Relaxed point defects in Pd3Te4Cs2 (Fmmm)

Each is one defect in a periodic cell, named by the atoms that it adds and removes. Nearby atoms may have rearranged, and its site needn't be the most stable one. Unless it was free, the lattice is the bulk crystal's, which may come from another functional.

One interstitial H atom (Cs12HPd18Te24, atomic moments summing to 0.7 μB), loosely relaxed in r2SCAN+rVV10:
55
Lattice="0 11.9076 0 -10.2849 0 -7.2043 -10.2849 0 7.2043" pbc="T T T"
Te -10.2 3.986 -5.464
Te -10.289 7.941 -5.461
Cs -10.283 11.894 -5.126
Cs -13.694 0.008 -2.075
Cs -17.123 6.019 -2.134
Cs -3.411 5.965 -2.053
Cs -6.844 0.004 -2.015
Cs -10.287 5.971 -2.046
Te -17.137 1.824 -1.832
Te -13.733 4.001 -1.768
Te -10.315 2.027 -1.724
Te -3.368 2.026 -1.725
Te -6.843 3.957 -1.734
Te -6.846 7.948 -1.724
Te -13.696 7.955 -1.733
Te -17.141 9.891 -1.75
Te -10.269 9.946 -1.738
Te -3.42 9.94 -1.734
Pd -10.288 0.027 0
Pd -3.398 0.025 -0.002
Pd -12.062 2.989 0
Pd -8.579 3.002 -0.001
Pd -5.109 2.99 0
Pd -1.618 2.98 0
Pd -18.665 3.073 0.002
Pd -15.592 3.127 -0.005
H -17.119 3.794 0
Pd -20.563 5.967 0.002
Pd -13.713 5.962 -0.006
Pd -6.848 5.951 0
Pd -18.861 8.919 -0.002
Pd -15.419 8.932 -0.001
Pd -8.56 8.949 0
Pd -5.131 8.948 0
Pd -1.709 8.938 0
Pd -11.984 8.962 0.001
Pd -17.132 11.869 -0.002
Te -10.313 2.027 1.725
Te -3.367 2.024 1.724
Te -6.842 3.957 1.732
Te -13.696 7.95 1.73
Te -6.846 7.949 1.725
Te -17.141 9.891 1.745
Te -10.267 9.945 1.737
Te -3.419 9.943 1.732
Te -17.132 1.824 1.83
Te -13.737 4.004 1.759
Cs -6.842 0.005 2.014
Cs -10.287 5.97 2.045
Cs -3.41 5.967 2.049
Cs -13.692 0.007 2.073
Cs -17.123 6.019 2.133
Cs -10.285 11.893 5.125
Te -10.199 3.987 5.466
Te -10.292 7.939 5.462

One interstitial H atom (Cs24HPd36Te48, charge +1), relaxed in r2SCAN+rVV10:
109
Lattice="3.4283 -5.9538 14.4087 -13.7131 5.9538 7.2043 -13.7131 -5.9538 -7.2043" pbc="T T T"
Cs -13.71 -5.987 -5.22
Cs -10.247 -6.007 -2.089
Te -13.713 -4.077 -1.804
Te -6.909 -3.948 -1.726
Te -17.058 -1.983 -1.726
Te -10.362 -1.979 -1.733
Pd -13.714 -5.972 -0.001
Pd -22.244 -2.969 0.001
Pd -18.765 -2.979 0.004
Pd -8.657 -2.983 -0.003
Pd -5.178 -2.97 -0.001
Pd -15.271 -2.875 0.005
Pd -12.146 -2.876 -0.001
H -13.708 -2.16 0
Pd -23.988 -0.005 -0.001
Pd -17.134 0 -0.001
Pd -10.293 -0.001 -0.001
Pd -3.436 0 0.002
Te -13.713 -7.962 1.742
Te -20.511 -3.946 1.721
Te -6.911 -3.948 1.717
Te -23.972 -1.993 1.733
Te -17.06 -1.978 1.738
Te -10.358 -1.98 1.734
Te -3.45 -1.992 1.731
Te -13.704 -4.082 1.8
Cs -17.171 -6.001 2.089
Cs -10.243 -6.004 2.09
Cs -20.57 0.011 2.062
Cs -6.852 0.011 2.062
Cs -13.71 0.107 2.135
Cs -6.857 -5.958 5.145
Cs -3.46 -0.051 5.115
Cs -13.713 -5.983 5.216
Cs -17.154 0.01 5.17
Cs -10.272 0.011 5.17
Te -10.285 -7.938 5.476
Te -17.143 -3.966 5.467
Te -10.28 -3.969 5.466
Te -3.424 -3.971 5.469
Te -20.573 -1.975 5.475
Te -13.717 -1.979 5.472
Te -6.846 -1.97 5.472
Te 0.002 -2.007 5.466
Te -13.712 2.007 5.485
Te -6.796 2.007 5.483
Te -17.159 3.963 5.483
Te -10.262 3.959 5.48
Pd -12.002 -8.927 7.207
Pd -8.571 -8.934 7.206
Pd -17.14 -5.953 7.2
Pd -10.279 -5.952 7.204
Pd -3.425 -5.956 7.203
Pd -25.708 -2.978 7.205
Pd -22.285 -2.972 7.205
Pd -18.859 -2.972 7.203
Pd -15.429 -2.975 7.203
Pd -12.001 -2.974 7.195
Pd -8.562 -2.967 7.193
Pd -5.136 -2.974 7.202
Pd -1.712 -2.982 7.202
Pd -20.592 0.011 7.203
Pd -13.715 0.007 7.206
Pd -6.828 0.013 7.207
Pd -15.436 2.981 7.212
Pd -11.984 2.98 7.211
Te -13.716 -9.922 8.937
Te -6.855 -9.927 8.935
Te -17.143 -7.935 8.937
Te -10.284 -7.94 8.94
Te -23.995 -3.968 8.934
Te -17.143 -3.969 8.93
Te -10.277 -3.952 8.917
Te -3.424 -3.969 8.931
Te -20.571 -1.977 8.937
Te -13.713 -1.985 8.936
Te -6.853 -1.979 8.935
Te -13.71 1.995 8.935
Cs -13.716 -5.94 9.241
Cs -6.85 -5.946 9.24
Cs -20.565 -5.946 9.267
Cs -17.146 0.004 9.26
Cs -10.274 0.006 9.259
Cs -17.145 -5.942 12.343
Cs -3.424 -5.944 12.347
Cs -10.286 -5.85 12.273
Cs -13.714 -0.011 12.342
Cs -6.855 0.004 12.349
Te -20.568 -3.97 12.675
Te -13.715 -3.969 12.675
Te -6.854 -3.971 12.675
Te 0 -3.966 12.675
Te -17.139 -1.988 12.68
Te -10.285 -1.976 12.681
Te -3.432 -1.986 12.677
Te -10.283 1.987 12.673
Pd -18.855 -2.978 14.41
Pd -15.429 -2.98 14.411
Pd -12.001 -2.973 14.411
Pd -8.57 -2.976 14.41
Pd -5.144 -2.978 14.41
Pd -1.717 -2.976 14.408
Pd -10.279 0.005 14.407
Te -13.715 -3.973 16.14
Te -6.854 -3.974 16.139
Te -17.14 -1.986 16.144
Te -10.283 -1.974 16.142
Cs -13.71 -0.008 16.475
Cs -10.284 -0.003 19.559

One interstitial H atom (Cs24HPd36Te48, charge -1), relaxed in r2SCAN+rVV10:
109
Lattice="3.4283 -5.9538 14.4087 -13.7131 5.9538 7.2043 -13.7131 -5.9538 -7.2043" pbc="T T T"
Cs -13.704 -5.952 -5.14
Cs -10.28 -5.99 -2.06
Te -13.727 -3.974 -1.747
Te -6.874 -4.012 -1.737
Te -17.146 -1.996 -1.739
Te -10.298 -2.022 -1.738
Pd -13.724 -5.959 -0.005
Pd -18.868 -2.975 -0.002
Pd -15.436 -2.991 0
Pd -12.009 -3.011 0
Pd -8.586 -3.011 0.002
Pd -5.171 -3.008 -0.003
Pd -23.997 -0.002 -0.003
Pd -17.143 -0.01 0.004
Pd -10.304 -0.036 -0.003
Te -13.708 -7.947 1.729
Te -20.583 -3.96 1.737
Te -13.726 -3.982 1.74
Te -6.869 -4.012 1.731
Te -24.023 -1.988 1.739
Te -17.149 -2.002 1.742
Te -10.301 -2.017 1.741
Te -3.507 -1.956 1.744
Cs -10.276 -5.98 2.047
Cs -17.148 -5.966 2.054
Cs -20.567 -0.009 2.062
Cs -13.736 -0.015 2.069
Cs -6.923 -0.048 2.114
Cs -13.702 -5.941 5.136
Cs -6.819 -5.936 5.136
Cs -17.155 -0.025 5.149
Cs -3.434 0.004 5.137
Cs -10.325 0.025 5.157
Te -10.193 -7.879 5.456
Te -17.128 -4.063 5.481
Te -3.424 -3.963 5.459
Te -10.29 -3.936 5.464
Te -20.549 -2.037 5.462
Te -13.732 -1.975 5.468
Te -6.854 -1.977 5.473
Te 0.005 -1.988 5.465
Te -13.784 2.016 5.479
Te -6.877 1.988 5.471
Te -17.214 3.993 5.454
Te -10.309 3.961 5.472
Pd -11.883 -8.89 7.205
Pd -8.521 -8.911 7.2
Pd -17.088 -6.072 7.208
Pd -3.411 -5.959 7.195
Pd -10.25 -5.912 7.207
Pd -22.27 -3.012 7.204
Pd -18.84 -3.032 7.202
Pd -15.428 -3.004 7.203
Pd -8.574 -2.953 7.205
Pd -5.139 -2.972 7.202
Pd -1.709 -2.978 7.195
Pd -12.007 -2.948 7.203
Pd -20.554 -0.055 7.204
Pd -13.761 0.011 7.205
Pd -6.864 0.004 7.212
Pd -12.043 2.994 7.207
Pd -8.595 2.972 7.208
Pd -15.487 3.062 7.205
Te -6.831 -9.93 8.936
Te -17.13 -4.06 8.921
Te -23.997 -3.972 8.94
Te -3.419 -3.972 8.928
Te -10.292 -3.933 8.942
Te -20.548 -2.041 8.948
Te -13.733 -1.982 8.945
Te -6.854 -1.987 8.95
Te -13.787 2.012 8.93
Te -13.505 -9.806 9.038
Te -17.168 -8.037 8.964
Te -10.189 -7.885 8.959
Cs -20.562 -6.004 9.264
Cs -13.7 -5.948 9.274
Cs -6.823 -5.93 9.26
Cs -17.152 -0.022 9.255
Cs -10.314 0.024 9.259
Cs -3.495 -6.005 12.296
Cs -13.719 -0.005 12.339
Cs -6.853 -0.047 12.346
Cs -17.136 -5.966 12.355
Cs -10.305 -5.965 12.361
Te 0.203 -3.837 12.569
Te -20.55 -3.978 12.659
Te -13.713 -3.967 12.676
Te -6.89 -4.005 12.66
Te -3.445 -2.079 12.663
Te -17.132 -1.991 12.658
Te -10.299 -1.984 12.674
Te -10.28 1.976 12.664
Pd -0.198 -5.821 14.398
H -1.591 -4.89 14.407
Pd -1.704 -3.217 14.416
Pd -18.841 -2.982 14.398
Pd -15.428 -2.976 14.408
Pd -12.002 -2.983 14.42
Pd -8.595 -3.001 14.404
Pd -5.189 -3.013 14.407
Pd -10.296 -0.003 14.411
Pd -11.995 2.967 14.401
Te -6.894 -4.007 16.144
Te -17.138 -1.997 16.147
Te -13.724 -3.975 16.152
Te -10.286 -1.986 16.153
Cs -13.713 -0.012 16.48
Cs -10.28 0.004 19.547
